Relaxed point defects in MgZnO2 (Pmc21)

Each is one defect in a periodic cell, named by the atoms that it adds and removes. Nearby atoms may have rearranged, and its site needn't be the most stable one. Unless it was free, the lattice is the bulk crystal's, which may come from another functional.

One O vacancy (Mg40O79Zn40, charge +1, atomic moments summing to 0.5 μB), relaxed in r2SCAN:
159
Lattice="13.0594 0 0 6.5297 5.6138 -10.3061 6.5297 11.2276 5.153" pbc="T T T"
Mg 6.528 4.533 -7.793
Mg 9.793 4.657 -7.753
Mg 16.325 4.656 -7.753
Zn 8.198 7.518 -7.765
Zn 17.919 7.517 -7.764
Mg 13.059 10.27 -7.774
Mg 13.059 4.657 -7.743
Zn 11.433 7.485 -7.74
Zn 14.686 7.482 -7.738
Mg 9.797 10.274 -7.727
Mg 16.32 10.274 -7.726
Mg 19.587 10.277 -7.735
O 11.43 9.364 -7.159
O 14.687 9.362 -7.158
O 13.059 12.134 -7.154
O 16.314 12.148 -7.15
O 22.858 12.148 -7.152
O 9.765 6.535 -7.141
O 13.058 6.53 -7.138
O 16.353 6.533 -7.139
O 17.963 9.351 -7.14
O 21.212 9.352 -7.141
O 19.585 12.139 -7.129
Zn 4.879 3.735 -5.153
Zn 8.182 3.74 -5.156
Zn 11.433 3.749 -5.169
Zn 14.691 3.749 -5.169
Mg 9.802 6.568 -5.165
Mg 13.06 6.567 -5.163
Mg 16.317 6.568 -5.163
Zn 11.434 9.362 -5.161
Zn 14.681 9.361 -5.159
Mg 13.059 12.184 -5.179
Mg 16.319 12.195 -5.173
Mg 19.588 12.189 -5.158
Mg 22.857 12.196 -5.174
Zn 14.699 14.962 -5.194
Zn 17.954 14.976 -5.166
Zn 21.216 14.976 -5.166
Zn 24.474 14.963 -5.195
Zn 8.164 9.376 -5.145
Zn 17.949 9.374 -5.144
O 9.797 4.702 -4.559
O 13.061 4.696 -4.559
O 16.324 4.702 -4.557
Mg 6.529 6.579 -4.595
O 11.428 7.475 -4.582
O 14.69 7.475 -4.579
O 9.8 10.321 -4.571
O 13.058 10.318 -4.559
O 16.315 10.32 -4.569
O 19.587 10.31 -4.555
O 11.433 13.095 -4.577
O 14.685 13.095 -4.577
O 17.953 13.093 -4.578
O 21.224 13.093 -4.578
O 13.057 15.925 -4.568
O 16.313 15.922 -4.567
O 19.586 15.924 -4.56
O 22.861 15.92 -4.568
O 6.53 4.659 -4.537
O 8.2 7.498 -4.547
O 17.917 7.497 -4.542
Zn 4.89 1.839 -2.589
Zn 8.173 1.842 -2.588
Zn 11.428 1.861 -2.603
Zn 14.695 1.861 -2.603
Mg 9.804 4.643 -2.585
Mg 13.059 4.65 -2.589
Mg 16.315 4.644 -2.584
Zn 11.44 7.486 -2.59
Zn 14.674 7.487 -2.586
Mg 9.806 10.287 -2.595
Mg 13.06 10.275 -2.587
Mg 16.314 10.288 -2.594
Mg 19.589 10.287 -2.58
Zn 11.427 13.084 -2.59
Zn 14.697 13.084 -2.59
Zn 17.958 13.108 -2.588
Zn 21.226 13.107 -2.588
Mg 6.53 4.559 -2.545
Zn 8.251 7.524 -2.532
Zn 17.865 7.522 -2.526
O 6.529 6.519 -2.161
O 4.875 3.723 -1.989
O 8.185 3.725 -1.987
O 11.432 3.737 -1.993
O 14.686 3.738 -1.995
O 9.819 6.512 -1.968
O 13.057 6.521 -1.982
O 16.296 6.512 -1.966
O 8.169 9.388 -1.999
O 11.427 9.366 -2.002
O 14.693 9.366 -2
O 17.951 9.388 -1.997
O 9.798 12.154 -1.986
O 13.062 12.151 -1.981
O 16.326 12.154 -1.986
O 19.592 12.158 -1.993
O 11.426 14.986 -1.992
O 14.692 14.987 -1.994
O 17.951 14.993 -2.004
O 21.227 14.992 -2.004
Mg 6.531 6.562 -0.111
Mg 3.265 0.946 -0.021
Mg 9.795 0.944 -0.021
Mg 13.06 0.948 -0.036
Mg 6.53 0.953 -0.01
Zn 4.884 3.735 -0.001
Zn 8.179 3.734 0.002
Zn 11.433 3.75 -0.01
Zn 14.685 3.751 -0.013
Mg 9.808 6.557 0.005
Mg 13.059 6.571 -0.009
Mg 16.312 6.557 0.007
Zn 8.17 9.366 -0.003
Zn 11.434 9.358 -0.009
Zn 14.696 9.358 -0.007
Zn 17.959 9.367 -0.001
Mg 9.796 12.181 -0.015
Mg 13.063 12.183 -0.008
Mg 16.328 12.183 -0.014
Mg 19.592 12.19 -0.02
O 6.531 4.704 0.542
O 8.149 7.46 0.524
O 17.973 7.46 0.525
O 8.17 1.85 0.583
O 1.621 1.852 0.588
O 4.891 1.851 0.582
O 11.438 1.851 0.589
O 3.256 4.684 0.608
O 9.805 4.685 0.61
O 13.06 4.694 0.602
O 11.43 7.475 0.583
O 14.69 7.474 0.582
O 9.799 10.31 0.588
O 13.064 10.311 0.59
O 16.328 10.311 0.588
O 19.593 10.315 0.579
O 11.427 13.085 0.576
O 14.697 13.089 0.576
O 17.959 13.094 0.567
O 21.226 13.093 0.567
Zn 4.908 7.468 2.528
Zn 8.148 7.47 2.527
Mg 6.53 10.265 2.548
Zn 11.427 7.485 2.572
Zn 14.682 7.485 2.571
Mg 9.795 10.26 2.557
Mg 13.059 10.266 2.563
Mg 16.324 10.26 2.558
O 17.961 9.35 3.128
O 8.158 9.351 3.129
O 11.426 9.366 3.154
O 14.691 9.366 3.154
O 9.785 12.13 3.167
O 13.061 12.14 3.171
O 16.336 12.13 3.167
O 19.591 12.135 3.156
